Relaxed surfaces of LaNiAl4 (Pmma)

Miller indices refer to the conventional cell with roughly a = 7.8 Å, b = 4.1 Å, c = 7.0 Å. A slab's termination, or an adsorbate's site, needn't be the most stable one. Unless it was free, the lattice is the bulk crystal's, which may come from another functional.

A (211) slab (32 Al, 8 La and 8 Ni atoms), relaxed in r2SCAN:
48
Lattice="8.1599 0 0 3.9413 10.412 0 0 0 25.2612" pbc="T T F"
Al 8.73 3.555 7.873
Ni 7.34 1.615 8.239
La 2.499 6.308 8.371
Al 4.939 0.986 8.466
Al 6.071 3.502 8.528
Al 10.888 9.608 8.506
Al 8.234 8.631 8.592
Al 7.524 5.93 8.799
La 1.811 0.601 8.937
Al 5.535 7.759 9.04
Al 3.46 3.368 9.536
Ni 5.136 5.341 9.613
Al 6.915 1.148 10.458
Ni 9.296 9.589 10.603
La 8.617 3.926 11.078
Al 8.948 7.176 11.069
Al 4.187 1.075 11.243
Al 6.905 9 11.181
Al 5.5 3.548 11.405
Al 6.257 6.268 11.364
Al 3.454 5.356 11.474
La 3.803 8.58 11.632
Ni 3.082 2.919 12.117
Al 1.49 0.937 12.235
Al 8.918 9.213 13.026
Ni 7.326 7.231 13.145
La 6.605 1.571 13.63
Al 6.954 4.794 13.788
Al 4.151 3.883 13.897
Al 4.908 6.603 13.856
Al 6.221 9.075 14.018
Al 3.503 1.151 14.08
Al 1.46 2.974 14.192
La 9.951 6.225 14.184
Ni 1.112 0.562 14.659
Al 3.493 9.003 14.804
Ni 5.272 4.809 15.648
Al 6.948 6.783 15.725
Al 4.873 2.391 16.222
La 8.597 9.549 16.324
Al 2.883 4.221 16.462
Al 2.173 1.519 16.669
Al 4.337 6.648 16.733
Al 7.679 0.543 16.755
Al 5.469 9.165 16.795
La 7.909 3.843 16.891
Ni 11.228 8.535 17.022
Al 9.838 6.596 17.388

A (001) slab (16 Al, 4 La and 4 Ni atoms), relaxed in r2SCAN:
24
Lattice="4.01 0 0 0 7.7216 0 0 0 28.2124" pbc="T T F"
La 0 1.93 7.835
Al 2.005 4.393 8.45
Al 2.005 7.189 8.45
Ni 0 5.791 9.314
Al 2.005 1.93 10.221
Al 0 0.015 10.535
Al 0 3.846 10.535
Al 2.005 5.791 10.842
Ni 0 1.93 11.865
Al 2.005 0.552 12.578
Al 2.005 3.309 12.578
La 0 5.791 13.292
La 0 1.93 14.921
Al 2.005 4.412 15.635
Al 2.005 7.17 15.635
Ni 0 5.791 16.347
Al 2.005 1.93 17.37
Al 0 3.875 17.678
Al 0 7.707 17.678
Al 2.005 5.791 17.991
Ni 0 1.93 18.899
Al 2.005 0.532 19.762
Al 2.005 3.328 19.762
La 0 5.791 20.377

A (012) slab (32 Al, 8 La and 8 Ni atoms), relaxed in r2SCAN:
48
Lattice="7.7216 0 0 0 10.7157 0 0 0 25.7834" pbc="T T F"
Al 1.93 1.355 7.885
Ni 1.93 3.766 8.24
La 1.93 8.794 8.303
Al 0.511 5.756 8.647
Al 3.349 5.756 8.647
Al 3.971 2.958 8.786
Al 7.611 2.958 8.786
Al 4.395 0.171 8.968
Al 7.187 0.171 8.968
La 5.791 7.847 9.393
Al 5.791 4.73 9.816
Ni 5.791 2.099 9.916
Al 1.93 4.295 10.504
Ni 1.93 6.852 10.659
La 1.93 1.171 11.09
Al 0.539 8.831 11.363
Al 3.322 8.831 11.363
Al 3.899 6.007 11.499
Al 7.684 6.007 11.499
Al 4.413 3.215 11.68
Al 7.17 3.215 11.68
La 5.791 0.144 12.145
Ni 5.791 5.178 12.525
Al 5.791 7.736 12.614
Al 1.93 7.27 13.17
Ni 1.93 9.829 13.259
La 1.93 4.146 13.639
Al 0.552 1.076 14.103
Al 3.309 1.076 14.103
Al 0.038 8.999 14.284
Al 3.823 8.999 14.284
Al 4.4 6.175 14.421
Al 7.183 6.175 14.421
La 5.791 3.12 14.694
Ni 5.791 8.154 15.124
Al 5.791 10.712 15.28
Ni 1.93 2.192 15.868
Al 1.93 10.276 15.967
La 1.93 7.16 16.391
Al 0.534 4.12 16.815
Al 3.326 4.12 16.815
Al 0.111 1.333 16.997
Al 3.75 1.333 16.997
Al 4.372 9.25 17.136
Al 7.21 9.25 17.136
Ni 5.791 0.525 17.543
La 5.791 6.212 17.48
Al 5.791 2.936 17.899

A (212) slab (40 Al, 10 La and 10 Ni atoms), relaxed in r2SCAN:
60
Lattice="10.4941 0 0 4.8126 9.5741 0 0 0 25.5793" pbc="T T F"
La 6.15 5.659 7.843
Al 14.238 7.846 8.036
Al 4.519 2.943 8.082
Al 5.732 0.458 8.211
Al 8.845 7.845 8.175
Al 2.795 5.188 8.301
Ni 3.471 0.666 8.433
Al 7.407 2.682 8.433
Al 11.647 7.485 8.611
Ni 7.934 0.184 8.844
Al 1.966 2.58 8.808
La 9.989 4.776 8.868
La 6.104 9.067 9.821
Al 9.462 1.72 10.067
Ni 3.41 4.072 10.399
Al 4.483 6.35 10.387
Al 3.963 1.62 10.493
Al 5.703 3.842 10.546
Al 7.476 6.134 10.717
Al 13.316 8.566 10.653
Al 6.853 1.313 10.775
Ni 7.99 3.633 10.906
Al 12.344 5.927 10.993
La 10.047 8.249 11.257
La 11.788 2.827 12.13
Al 9.488 5.119 12.288
Al 10.191 0.165 12.58
Ni 13.885 7.402 12.555
Al 3.933 4.926 12.659
Al 8.522 2.434 12.79
Al 5.682 7.221 12.79
Al 7.43 9.517 12.921
Al 6.853 4.704 12.999
Ni 7.972 7.041 13.024
Al 12.369 9.324 13.291
La 5.257 2.041 13.449
La 11.811 6.194 14.323
Al 9.513 8.516 14.587
Ni 9.055 1.236 14.673
Al 10.191 3.556 14.804
Al 8.541 5.877 14.927
Al 14.381 8.309 14.862
Al 0.848 1.027 15.033
Al 2.588 3.248 15.087
Ni 3.141 0.797 15.181
Al 6.88 8.093 15.192
Al 7.582 3.149 15.512
La 5.259 5.375 15.759
La 7.055 0.093 16.711
Ni 9.11 4.685 16.735
Al 4.585 2.289 16.771
Al 10.21 6.958 16.968
Al 9.638 2.187 17.147
Ni 3.079 4.203 17.146
Al 8.568 9.255 17.278
Al 11.312 4.41 17.369
Al 13.012 6.598 17.404
Al 2.032 1.926 17.497
Al 7.619 6.597 17.543
La 5.213 8.784 17.736

A (311) slab (40 Al, 10 La and 10 Ni atoms), relaxed in r2SCAN with the first 19 atoms held:
60
Lattice="8.1599 0 0 -2.248 13.0152 0 0 0 25.721" pbc="T T F"
Al 4.748 7.647 11.071
Ni 2.849 11.845 11.08
Al 0.698 4.972 11.35
La 5.78 4.517 11.685
Al 1.971 7.392 11.964
La 6.321 10.268 12.243
Al 3.244 9.813 12.578
Ni 1.092 2.94 12.848
Al -0.807 7.137 12.857
Al 0.807 0.407 13.021
Al 1.164 11.566 12.979
Al 3.941 12.494 13
Al 2.778 4.836 13.143
Ni 0.878 9.034 13.152
Al 6.887 2.161 13.422
La 3.809 1.705 13.757
Al 0 4.581 14.036
La 4.351 7.456 14.315
Al 1.273 7.001 14.65
Al 8.12 0.019 7.919
La 4.512 2.967 8.089
Al 1.291 2.496 8.39
Al 2.008 5.172 8.724
Al 3.19 12.95 8.654
Al 4.733 6.138 8.781
Al -1.782 10.577 8.91
Al -0.664 4.248 9.008
Ni 5.062 8.548 8.983
Ni 7.098 1.798 9.08
Al 2.692 7.848 9.201
Al 3.754 10.36 9.544
La -0.424 7.451 9.563
La 0.211 12.999 9.96
Al 5.198 12.646 10.517
Al 1.214 9.932 10.733
Ni 3.121 5.694 10.835
Al 5.393 1.384 10.913
Al 0.098 2.278 10.936
Al 2.771 3.2 10.874
Ni 7.312 0.093 14.884
Al 5.478 4.316 14.861
Ni 7.016 6.276 15.121
Al -0.802 8.769 15.12
Al 1.874 9.725 15.071
Al 4.734 10.588 15.092
Al 0.786 2.042 15.26
Al 2.672 12.34 15.647
La -0.451 11.967 16.026
Al 6.429 1.616 16.443
La 2.428 4.549 16.426
Al -0.686 4.135 16.815
Al 3.75 1.527 16.938
Ni 3.086 10.167 16.89
Ni 5.108 3.448 16.956
Al 2.666 7.745 16.987
Al 5.434 5.853 17.178
Al -0.055 6.797 17.262
Al 4.691 12.022 17.346
Al 0.707 9.462 17.611
La 5.684 9.006 17.918

A (101) slab (32 Al, 8 La and 8 Ni atoms), relaxed in r2SCAN:
48
Lattice="8.0201 0 0 0 10.4941 0 0 0 26.0981" pbc="T T F"
Al 0 7.454 7.95
La 0 0.331 8.631
La 4.01 0.36 8.638
Al 2.039 5.87 8.753
Al 5.981 5.87 8.753
Al 1.986 2.959 9.222
Al 6.034 2.959 9.222
Al 2.016 8.459 9.55
Al 6.004 8.459 9.55
Ni 4.01 7.045 10.031
Al 0 4.74 10.246
Al 4.01 4.721 10.221
Ni 0 7.067 10.355
Ni 0 2.484 10.849
Ni 4.01 2.478 10.825
Al 1.998 1.001 11.184
Al 6.022 1.001 11.184
Al 2.042 6.471 11.473
Al 5.978 6.471 11.473
Al 2.003 3.626 11.915
Al 6.017 3.626 11.915
La 4.01 9.11 12.347
La 0 9.16 12.345
Al 4.01 1.965 13.039
Al 0 1.979 13.059
La 0 5.328 13.751
La 4.01 5.278 13.753
Al 2.007 0.318 14.183
Al 6.013 0.318 14.183
Al 1.968 7.967 14.625
Al 6.052 7.967 14.625
Al 2.012 2.943 14.914
Al 6.008 2.943 14.914
Ni 4.01 1.46 15.249
Ni 0 1.466 15.273
Ni 4.01 7.371 15.743
Al 0 9.717 15.877
Al 4.01 9.698 15.852
Ni 0 7.393 16.067
Al 1.994 5.979 16.548
Al 6.026 5.979 16.548
Al 2.024 0.985 16.876
Al 5.996 0.985 16.876
Al 1.971 8.567 17.345
Al 6.049 8.567 17.345
La 0 3.584 17.46
La 4.01 3.613 17.467
Al 4.01 6.984 18.148

A (010) slab (24 Al, 6 La and 6 Ni atoms), relaxed in r2SCAN with the first 12 atoms held:
36
Lattice="7.1066 0 0 0 7.7216 0 0 0 25.6651" pbc="T T F"
Al 0 0 11.83
La 2.733 1.93 11.83
Ni 5.852 1.93 11.83
Al 0 3.861 11.83
Ni 1.254 5.791 11.83
La 4.374 5.791 11.83
Al 5.049 0.567 13.835
Al 0.33 1.93 13.835
Al 5.049 3.293 13.835
Al 2.058 4.428 13.835
Al 6.776 5.791 13.835
Al 2.058 7.154 13.835
Al 0 0 7.654
La 2.777 1.93 7.735
Al 0 3.861 7.654
La 4.329 5.791 7.735
Ni 5.819 1.93 8.017
Ni 1.287 5.791 8.017
Al 5.054 0.517 9.794
Al 0.373 1.93 9.768
Al 5.054 3.344 9.794
Al 2.052 4.377 9.794
Al 6.734 5.791 9.768
Al 2.052 7.205 9.794
Ni 5.859 1.93 15.76
Ni 1.248 5.791 15.76
Al 0 0 15.894
Al 0 3.861 15.894
La 2.744 1.93 15.973
La 4.362 5.791 15.973
Al 5.122 0.577 17.836
Al 5.122 3.283 17.836
Al 1.984 4.438 17.836
Al 1.984 7.144 17.836
Al 0.374 1.93 18.006
Al 6.732 5.791 18.006

A (201) slab (32 Al, 8 La and 8 Ni atoms), relaxed in r2SCAN:
48
Lattice="4.01 0 0 0 16.1752 0 0 0 29.6405" pbc="T T F"
Al 2.005 15.539 8
Al 2.005 12.957 8.206
Ni 0 14.316 8.864
La 0 7.794 9.262
Al 2.005 10.305 9.312
Al 0 4.616 9.559
La 0 1.153 9.761
Al 0 12.201 9.763
Al 2.005 14.508 10.411
Al 2.005 3.298 11.044
Ni 0 10.267 11.034
Al 2.005 6.044 11.167
Al 2.005 8.946 11.693
Al 2.005 11.717 11.661
Ni 0 4.691 11.985
Al 2.005 0.457 12.434
La 0 13.889 12.823
Al 0 2.567 12.883
Al 0 10.562 13.285
Al 2.005 4.567 13.482
La 0 7.269 13.614
Ni 0 0.575 14.066
Al 2.005 12.063 14.693
Al 2.005 2.004 14.773
Al 2.005 9.358 14.867
Al 2.005 15.474 14.948
Ni 0 10.786 15.574
La 0 4.093 16.026
Al 2.005 6.795 16.158
Al 0 0.8 16.356
Al 0 8.795 16.757
La 0 13.648 16.817
Al 2.005 10.905 17.206
Ni 0 6.671 17.656
Al 2.005 2.416 17.947
Al 2.005 15.82 17.98
Al 2.005 5.317 18.474
Ni 0 1.094 18.606
Al 2.005 8.064 18.596
Al 2.005 13.029 19.229
La 0 10.209 19.879
Al 0 15.336 19.878
Al 0 6.746 20.081
Al 2.005 1.057 20.329
La 0 3.568 20.379
Ni 0 13.221 20.776
Al 2.005 14.58 21.434
Al 2.005 11.998 21.641
